Relaxed structures from a DFT study of Ti (P63/mmc); in shear on (0001) along [1-100]

They can include metastable forms, forms that only their symmetry keeps from distorting, and reference structures, such as a clean host or a free molecule. Many lattices were held, and may come from another functional.

The crystal (Ti), relaxed in r2SCAN with its shear strain held at 1.4% and its other strains free:
{"group": "C2/m", "cell": {"a": 5.085, "b": 2.936, "c": 4.638, "beta": 90.8}, "sites": [["Ti", "4i", "1/6", 0.5, 0.25]]}

The crystal (Ti), relaxed in r2SCAN with its shear strain held at 3.5% and its other strains free:
{"group": "C2/m", "cell": {"a": 5.085, "b": 2.935, "c": 4.642, "beta": 92.0}, "sites": [["Ti", "4i", 0.1667, 0.5, 0.25]]}

The crystal (Ti), relaxed in r2SCAN with its shear strain held at 7% and its other strains free:
{"group": "C2/m", "cell": {"a": 5.084, "b": 2.932, "c": 4.654, "beta": 94.0}, "sites": [["Ti", "4i", 0.1668, 0.5, 0.7501]]}

The crystal (Ti), relaxed in r2SCAN with its shear strain held at 10.5% and its other strains free:
{"group": "C2/m", "cell": {"a": 5.082, "b": 2.927, "c": 4.673, "beta": 95.98}, "sites": [["Ti", "4i", 0.1671, 0.5, 0.2504]]}

The crystal (Ti), relaxed in r2SCAN with its shear strain held at 14% and its other strains free:
{"group": "C2/m", "cell": {"a": 5.079, "b": 2.923, "c": 4.697, "beta": 97.95}, "sites": [["Ti", "4i", 0.1679, 0.5, 0.251]]}

The crystal (Ti), relaxed in r2SCAN with its shear strain held at 17.5% and its other strains free:
{"group": "C2/m", "cell": {"a": 5.073, "b": 2.924, "c": 4.723, "beta": 99.9}, "sites": [["Ti", "4i", 0.1698, 0.5, 0.2519]]}

The crystal (Ti), relaxed in r2SCAN with its shear strain held at 21% and its other strains free:
{"group": "C2/m", "cell": {"a": 4.936, "b": 2.979, "c": 4.83, "beta": 101.63}, "sites": [["Ti", "4i", 0.2237, 0.5, 0.2409]]}

The crystal (Ti), relaxed in r2SCAN with its shear strain held at 20.12% and its other strains free:
{"group": "C2/m", "cell": {"a": 5.063, "b": 2.925, "c": 4.75, "beta": 101.33}, "sites": [["Ti", "4i", 0.1751, 0.5, 0.2511]]}

The crystal (Ti), relaxed in r2SCAN with its shear strain held at 19.25% and its other strains free:
{"group": "C2/m", "cell": {"a": 5.065, "b": 2.926, "c": 4.74, "beta": 100.86}, "sites": [["Ti", "4i", 0.1726, 0.5, 0.2516]]}

The crystal (Ti), relaxed in PBEsol with its shear strain held at 1.4% and its other strains free:
{"group": "C2/m", "cell": {"a": 5.026, "b": 2.902, "c": 4.59, "beta": 90.8}, "sites": [["Ti", "4i", "1/6", 0.5, 0.75]]}

The crystal (Ti), relaxed in PBEsol with its shear strain held at 3.5% and its other strains free:
{"group": "C2/m", "cell": {"a": 5.027, "b": 2.9, "c": 4.593, "beta": 92.0}, "sites": [["Ti", "4i", 0.1666, 0.5, 0.25]]}

The crystal (Ti), relaxed in PBEsol with its shear strain held at 7% and its other strains free:
{"group": "C2/m", "cell": {"a": 5.029, "b": 2.895, "c": 4.604, "beta": 94.0}, "sites": [["Ti", "4i", 0.1664, 0.5, 0.2501]]}

The crystal (Ti), relaxed in PBEsol with its shear strain held at 10.5% and its other strains free:
{"group": "C2/m", "cell": {"a": 5.03, "b": 2.889, "c": 4.621, "beta": 95.99}, "sites": [["Ti", "4i", 0.1666, 0.5, 0.2503]]}

The crystal (Ti), relaxed in PBEsol with its shear strain held at 14% and its other strains free:
{"group": "C2/m", "cell": {"a": 5.023, "b": 2.886, "c": 4.647, "beta": 97.95}, "sites": [["Ti", "4i", 0.1691, 0.5, 0.2505]]}

The crystal (Ti), relaxed in PBEsol with its shear strain held at 21% and its other strains free:
{"group": "C2/m", "cell": {"a": 5.005, "b": 2.877, "c": 4.726, "beta": 101.77}, "sites": [["Ti", "4i", 0.1872, 0.5, 0.2481]]}

The crystal (Ti), relaxed in PBEsol with its shear strain held at 19.25% and its other strains free:
{"group": "C2/m", "cell": {"a": 5.012, "b": 2.88, "c": 4.698, "beta": 100.84}, "sites": [["Ti", "4i", 0.1765, 0.5, 0.2501]]}

The crystal (Ti), relaxed in PBEsol with its shear strain held at 17.5% and its other strains free:
{"group": "C2/m", "cell": {"a": 5.015, "b": 2.882, "c": 4.679, "beta": 99.88}, "sites": [["Ti", "4i", 0.1733, 0.5, 0.2503]]}

The crystal (Ti), relaxed in RPBE with its shear strain held at 1.4% and its other strains free:
{"group": "C2/m", "cell": {"a": 5.137, "b": 2.966, "c": 4.695, "beta": 90.8}, "sites": [["Ti", "4i", "1/6", 0.5, 0.75]]}

The crystal (Ti), relaxed in RPBE with its shear strain held at 3.5% and its other strains free:
{"group": "C2/m", "cell": {"a": 5.137, "b": 2.964, "c": 4.698, "beta": 92.0}, "sites": [["Ti", "4i", 0.1667, 0.5, 0.75]]}

The crystal (Ti), relaxed in RPBE with its shear strain held at 7% and its other strains free:
{"group": "C2/m", "cell": {"a": 5.136, "b": 2.961, "c": 4.712, "beta": 94.0}, "sites": [["Ti", "4i", 0.1668, 0.5, 0.2501]]}

The crystal (Ti), relaxed in RPBE with its shear strain held at 10.5% and its other strains free:
{"group": "C2/m", "cell": {"a": 5.133, "b": 2.956, "c": 4.735, "beta": 95.98}, "sites": [["Ti", "4i", 0.1676, 0.5, 0.2504]]}

The crystal (Ti), relaxed in RPBE with its shear strain held at 14% and its other strains free:
{"group": "C2/m", "cell": {"a": 5.124, "b": 2.954, "c": 4.764, "beta": 97.93}, "sites": [["Ti", "4i", 0.1697, 0.5, 0.7509]]}

The crystal (Ti), relaxed in RPBE with its shear strain held at 21% and its other strains free:
{"group": "C2/m", "cell": {"a": 5.005, "b": 2.996, "c": 4.885, "beta": 101.64}, "sites": [["Ti", "4i", 0.222, 0.5, 0.2416]]}

The crystal (Ti), relaxed in RPBE with its shear strain held at 19.25% and its other strains free:
{"group": "C2/m", "cell": {"a": 5.109, "b": 2.948, "c": 4.827, "beta": 100.79}, "sites": [["Ti", "4i", 0.1802, 0.5, 0.2487]]}

The crystal (Ti), relaxed in RPBE with its shear strain held at 18.81% and its other strains free:
{"group": "C2/m", "cell": {"a": 5.11, "b": 2.949, "c": 4.819, "beta": 100.56}, "sites": [["Ti", "4i", 0.1778, 0.5, 0.2494]]}

The crystal (Ti), relaxed in RPBE with its shear strain held at 18.37% and its other strains free:
{"group": "C2/m", "cell": {"a": 5.111, "b": 2.949, "c": 4.814, "beta": 100.32}, "sites": [["Ti", "4i", 0.1769, 0.5, 0.2496]]}

The crystal (Ti), relaxed in RPBE with its shear strain held at 17.5% and its other strains free:
{"group": "C2/m", "cell": {"a": 5.113, "b": 2.951, "c": 4.802, "beta": 99.85}, "sites": [["Ti", "4i", 0.1748, 0.5, 0.2501]]}
